Relaxed structures: P-3m1 SnSe2(0001) on Fm-3m BaO(100)

6 cells of SnSe2(0001) on 5 of BaO(100), with [11-20] along [011]; the film is strained by +1.7% and −2.1% in the plane and +0.4% along its normal. The learned potential PET-MAD placed the film on the substrate, for up to three pairs of terminations. DFT then relaxed up to 6 Å on each side of the interface, with the rest of the substrate held and the rest of the film rigid, and the same atoms of each slab alone.

The interface (35 Ba, 35 O, 48 Se and 24 Sn atoms), relaxed in r2SCAN+rVV10:
142
Lattice="3.9007 0 0 0 19.5034 0 0 0 56" pbc="T T F"
Ba 3.9 -0.001 7.155
Ba 3.9 3.899 7.155
Ba 3.9 7.8 7.155
Ba 3.9 11.701 7.155
Ba 3.9 15.601 7.155
O 1.946 1.942 7.293
O 1.946 5.843 7.293
O 1.946 9.743 7.293
O 1.946 13.644 7.293
O 1.946 17.545 7.293
O 3.893 0.004 9.826
O 3.893 3.905 9.826
O 3.893 7.806 9.826
O 3.893 11.706 9.826
O 3.893 15.607 9.826
Ba 1.953 1.954 9.884
Ba 1.953 5.855 9.884
Ba 1.953 9.755 9.884
Ba 1.953 13.656 9.884
Ba 1.953 17.557 9.884
Ba 0 0 12.665
O 1.95 1.95 12.665
Ba 0 3.901 12.665
O 1.95 5.851 12.665
Ba 0 7.801 12.665
O 1.95 9.752 12.665
Ba 0 11.702 12.665
O 1.95 13.652 12.665
Ba 0 15.603 12.665
O 1.95 17.553 12.665
O 0 0 15.423
Ba 1.95 1.95 15.423
O 0 3.901 15.423
Ba 1.95 5.851 15.423
O 0 7.801 15.423
Ba 1.95 9.752 15.423
O 0 11.702 15.423
Ba 1.95 13.652 15.423
O 0 15.603 15.423
Ba 1.95 17.553 15.423
Ba 0 0 18.181
O 1.95 1.95 18.181
Ba 0 3.901 18.181
O 1.95 5.851 18.181
Ba 0 7.801 18.181
O 1.95 9.752 18.181
Ba 0 11.702 18.181
O 1.95 13.652 18.181
Ba 0 15.603 18.181
O 1.95 17.553 18.181
O 0.008 0 21.011
Ba 1.96 1.939 20.962
O 0.011 3.905 20.992
Ba 1.958 5.866 20.977
O 0.004 7.805 21.002
Ba 1.955 9.743 20.971
O 0.009 11.707 20.98
Ba 1.959 13.676 20.964
O 0.006 15.612 21.011
Ba 1.953 17.555 20.991
O 1.988 1.956 23.496
O 1.961 5.86 23.523
O 1.964 9.752 23.515
O 1.981 13.658 23.502
O 1.956 17.559 23.538
Ba 0.041 3.895 23.725
Ba 0.035 11.716 23.707
Ba 0.003 0.006 23.797
Ba 3.88 7.809 23.817
Ba 3.898 15.613 23.813
Se 1.66 1.482 26.977
Se 1.677 14.483 26.977
Se 3.633 17.722 26.968
Se 3.624 4.749 27.065
Se 1.688 7.986 27.069
Se 3.623 11.213 27.081
Sn 3.635 0.395 28.595
Sn 1.667 3.639 28.632
Sn 3.636 13.422 28.621
Sn 1.672 16.655 28.572
Sn 3.639 6.904 28.69
Sn 1.674 10.154 28.676
Se 3.616 2.564 30.192
Se 1.686 5.807 30.234
Se 3.627 9.088 30.245
Se 1.685 12.357 30.2
Se 3.62 15.604 30.164
Se 1.689 18.818 30.162
Se 1.679 1.543 33.267
Se 3.63 4.794 33.267
Se 1.679 8.044 33.267
Se 3.63 11.295 33.267
Se 1.679 14.546 33.267
Se 3.63 17.796 33.267
Sn 3.627 0.458 34.848
Sn 1.677 3.709 34.848
Sn 3.627 6.959 34.848
Sn 1.677 10.21 34.848
Sn 3.627 13.46 34.848
Sn 1.677 16.711 34.848
Se 3.628 2.62 36.425
Se 1.677 5.871 36.425
Se 3.628 9.121 36.425
Se 1.677 12.372 36.425
Se 3.628 15.623 36.425
Se 1.677 18.873 36.425
Se 1.679 1.543 39.513
Se 3.63 4.794 39.513
Se 1.679 8.044 39.513
Se 3.63 11.295 39.513
Se 1.679 14.546 39.513
Se 3.63 17.796 39.513
Sn 3.627 0.458 41.095
Sn 1.677 3.709 41.095
Sn 3.627 6.959 41.095
Sn 1.677 10.21 41.095
Sn 3.627 13.46 41.095
Sn 1.677 16.711 41.095
Se 3.628 2.62 42.672
Se 1.677 5.871 42.672
Se 3.628 9.121 42.672
Se 1.677 12.372 42.672
Se 3.628 15.623 42.672
Se 1.677 18.873 42.672
Se 1.68 1.545 45.709
Se 3.631 4.795 45.709
Se 1.68 8.046 45.709
Se 3.631 11.296 45.709
Se 1.68 14.547 45.709
Se 3.631 17.798 45.709
Sn 3.632 0.464 47.287
Sn 1.681 3.715 47.287
Sn 3.632 6.965 47.287
Sn 1.681 10.216 47.287
Sn 3.632 13.466 47.287
Sn 1.681 16.717 47.287
Se 3.631 2.631 48.857
Se 1.681 5.882 48.857
Se 3.631 9.132 48.857
Se 1.681 12.383 48.857
Se 3.631 15.633 48.857
Se 1.681 18.884 48.857

The strained slab of P-3m1 SnSe2(0001) alone (48 Se and 24 Sn atoms), relaxed in r2SCAN+rVV10:
72
Lattice="3.9007 0 0 0 19.5034 0 0 0 35.84" pbc="T T F"
Se 1.689 1.502 7.036
Se 3.639 4.755 7.035
Se 1.691 8.004 7.037
Se 3.641 11.256 7.034
Se 1.689 14.505 7.036
Se 3.639 17.755 7.036
Sn 3.641 0.417 8.607
Sn 1.69 3.668 8.606
Sn 3.643 6.919 8.607
Sn 1.692 10.171 8.606
Sn 3.64 13.422 8.607
Sn 1.69 16.67 8.607
Se 3.638 2.584 10.184
Se 1.69 5.835 10.183
Se 3.64 9.088 10.183
Se 1.687 12.338 10.182
Se 3.637 15.587 10.183
Se 1.688 18.837 10.182
Se 1.683 1.513 13.216
Se 3.633 4.763 13.216
Se 1.683 8.014 13.216
Se 3.633 11.265 13.216
Se 1.683 14.515 13.216
Se 3.633 17.766 13.216
Sn 3.631 0.428 14.797
Sn 1.68 3.678 14.797
Sn 3.631 6.929 14.797
Sn 1.68 10.179 14.797
Sn 3.631 13.43 14.797
Sn 1.68 16.68 14.797
Se 3.631 2.59 16.374
Se 1.681 5.84 16.374
Se 3.631 9.091 16.374
Se 1.681 12.341 16.374
Se 3.631 15.592 16.374
Se 1.681 18.843 16.374
Se 1.683 1.513 19.463
Se 3.633 4.763 19.463
Se 1.683 8.014 19.463
Se 3.633 11.265 19.463
Se 1.683 14.515 19.463
Se 3.633 17.766 19.463
Sn 3.631 0.428 21.044
Sn 1.68 3.678 21.044
Sn 3.631 6.929 21.044
Sn 1.68 10.179 21.044
Sn 3.631 13.43 21.044
Sn 1.68 16.68 21.044
Se 3.631 2.59 22.622
Se 1.681 5.84 22.622
Se 3.631 9.091 22.622
Se 1.681 12.341 22.622
Se 3.631 15.592 22.622
Se 1.681 18.843 22.622
Se 1.684 1.514 25.659
Se 3.634 4.765 25.659
Se 1.684 8.015 25.659
Se 3.634 11.266 25.659
Se 1.684 14.517 25.659
Se 3.634 17.767 25.659
Sn 3.635 0.433 27.237
Sn 1.685 3.684 27.237
Sn 3.635 6.935 27.237
Sn 1.685 10.185 27.237
Sn 3.635 13.436 27.237
Sn 1.685 16.686 27.237
Se 3.635 2.601 28.806
Se 1.685 5.851 28.806
Se 3.635 9.102 28.806
Se 1.685 12.352 28.806
Se 3.635 15.603 28.806
Se 1.685 18.854 28.806
